Relaxed crystal structures

NaMnO2 (P4/mmm), relaxed in r2SCAN+U:
{"group": "P4/mmm", "cell": {"a": 3.736, "c": 3.253}, "sites": [["Na", "1d", 0.5, 0.5, 0.5], ["Mn", "1a", 0, 0, 0], ["O", "2f", 0, 0.5, 0]]}

NaMnO2 (Cmcm), relaxed in r2SCAN+U:
{"group": "Cmcm", "cell": {"a": 2.862, "b": 5.647, "c": 10.745}, "sites": [["Na", "4c", 0, 0.301, 0.25], ["Mn", "4a", 0, 0, 0], ["O", "8f", 0, 0.6236, 0.102]]}

NaMnO2 (R-3), relaxed in r2SCAN+U:
{"group": "R-3", "cell": {"a": 10.818, "c": 7.717}, "sites": [["Na", "18f", 0.1182, 0.3877, 0.1671], ["Mn", "18f", 0.1832, 0.1307, 0.1563], ["O", "18f", 0.0483, 0.1621, 0.2723], ["O", "18f", 0.2949, 0.0779, 0.0104]]}

NaMnO2 (I41/amd), relaxed in r2SCAN+U:
{"group": "I4_1/amd", "origin": 1, "cell": {"a": 4.408, "c": 8.564}, "sites": [["Na", "4b", 0, 0, 0.5], ["Mn", "4a", 0, 0, 0], ["O", "8e", 0, 0, 0.2199]]}

NaMnO2 (P21/c), relaxed in r2SCAN+U:
{"group": "P2_1/c", "cell": {"a": 5.45, "b": 6.405, "c": 5.274, "beta": 104.55}, "sites": [["Na", "4e", 0.2187, 0.127, 0.4972], ["Mn", "4e", 0.2969, 0.6406, 0.5269], ["O", "4e", 0.0957, 0.6748, 0.7712], ["O", "4e", 0.4861, 0.0996, 0.2058]]}

NaMnO2 (I41/amd), relaxed in r2SCANh:
{"group": "I4_1/amd", "origin": 1, "cell": {"a": 4.387, "c": 8.514}, "sites": [["Na", "4b", 0, 0, 0.5], ["Mn", "4a", 0, 0, 0], ["O", "8e", 0, 0, 0.2192]]}

NaMnO2 (Cm), relaxed in r2SCAN+U:
{"group": "Cm", "cell": {"a": 5.618, "b": 2.852, "c": 5.601, "beta": 102.69}, "sites": [["Na", "2a", 0.189, 0, 0.515], ["Mn", "2a", -0.0056, 0, 0.0045], ["O", "2a", 0.4231, 0, 0.2096], ["O", "2a", 0.5748, 0, 0.8025]]}

NaMnO2 (Pnma), relaxed in r2SCAN+U:
{"group": "Pnma", "cell": {"a": 10.819, "b": 2.845, "c": 5.742}, "sites": [["Na", "4c", 0.881, 0.25, 0.4052], ["Mn", "4c", 0.1208, 0.25, 0.0851], ["O", "4c", 0.0237, 0.75, 0.2219], ["O", "4c", 0.22, 0.75, 0.9641]]}
